Relaxed crystal structures

SrNd3ON3 (P4/mmm), relaxed in r2SCAN:
{"group": "P4/mmm", "cell": {"a": 3.642, "c": 10.364}, "sites": [["Sr", "1a", 0, 0, 0], ["O", "1c", 0.5, 0.5, 0], ["Nd", "2h", 0.5, 0.5, 0.2528], ["N", "2g", 0, 0, 0.2567], ["Nd", "1b", 0, 0, 0.5], ["N", "1d", 0.5, 0.5, 0.5]]}

SrNdON (P4/mmm), relaxed in r2SCAN:
{"group": "P4/mmm", "cell": {"a": 3.632, "c": 5.202}, "sites": [["Sr", "1a", 0, 0, 0], ["O", "1c", 0.5, 0.5, 0], ["Nd", "1d", 0.5, 0.5, 0.5], ["N", "1b", 0, 0, 0.5]]}

BaNd3ON3 (P4/mmm), relaxed in r2SCAN:
{"group": "P4/mmm", "cell": {"a": 3.693, "c": 10.685}, "sites": [["Ba", "1a", 0, 0, 0], ["O", "1c", 0.5, 0.5, 0], ["Nd", "2h", 0.5, 0.5, 0.2633], ["N", "2g", 0, 0, 0.2682], ["Nd", "1b", 0, 0, 0.5], ["N", "1d", 0.5, 0.5, 0.5]]}

CaNd3ON3 (P4/mmm), relaxed in r2SCAN:
{"group": "P4/mmm", "cell": {"a": 3.61, "c": 10.125}, "sites": [["Ca", "1a", 0, 0, 0], ["O", "1c", 0.5, 0.5, 0], ["Nd", "2h", 0.5, 0.5, 0.2451], ["N", "2g", 0, 0, 0.2466], ["Nd", "1b", 0, 0, 0.5], ["N", "1d", 0.5, 0.5, 0.5]]}

Nd3LuN4 (P4/mmm), relaxed in r2SCAN:
{"group": "P4/mmm", "cell": {"a": 3.588, "c": 10.128}, "sites": [["Lu", "1a", 0, 0, 0], ["N", "1c", 0.5, 0.5, 0], ["Nd", "2h", 0.5, 0.5, 0.2419], ["N", "2g", 0, 0, 0.237], ["Nd", "1b", 0, 0, 0.5], ["N", "1d", 0.5, 0.5, 0.5]]}

NdCuOTe (P4/nmm), relaxed in r2SCAN:
{"group": "P4/nmm", "origin": 2, "cell": {"a": 4.109, "c": 9.399}, "sites": [["Nd", "2c", 0.25, 0.25, 0.3772], ["Cu", "2a", 0.75, 0.25, 0], ["Te", "2c", 0.25, 0.25, 0.8223], ["O", "2b", 0.75, 0.25, 0.5]]}

NdCuOTe (P4/nmm), relaxed in PBE:
{"group": "P4/nmm", "origin": 2, "cell": {"a": 4.127, "c": 9.468}, "sites": [["Nd", "2c", 0.25, 0.25, 0.3774], ["Cu", "2a", 0.75, 0.25, 0], ["Te", "2c", 0.25, 0.25, 0.8211], ["O", "2b", 0.75, 0.25, 0.5]]}

CaNd3ON3 (P4/mmm), relaxed in PBE:
{"group": "P4/mmm", "cell": {"a": 3.622, "c": 10.16}, "sites": [["Ca", "1a", 0, 0, 0], ["O", "1c", 0.5, 0.5, 0], ["Nd", "2h", 0.5, 0.5, 0.2457], ["N", "2g", 0, 0, 0.2471], ["Nd", "1b", 0, 0, 0.5], ["N", "1d", 0.5, 0.5, 0.5]]}
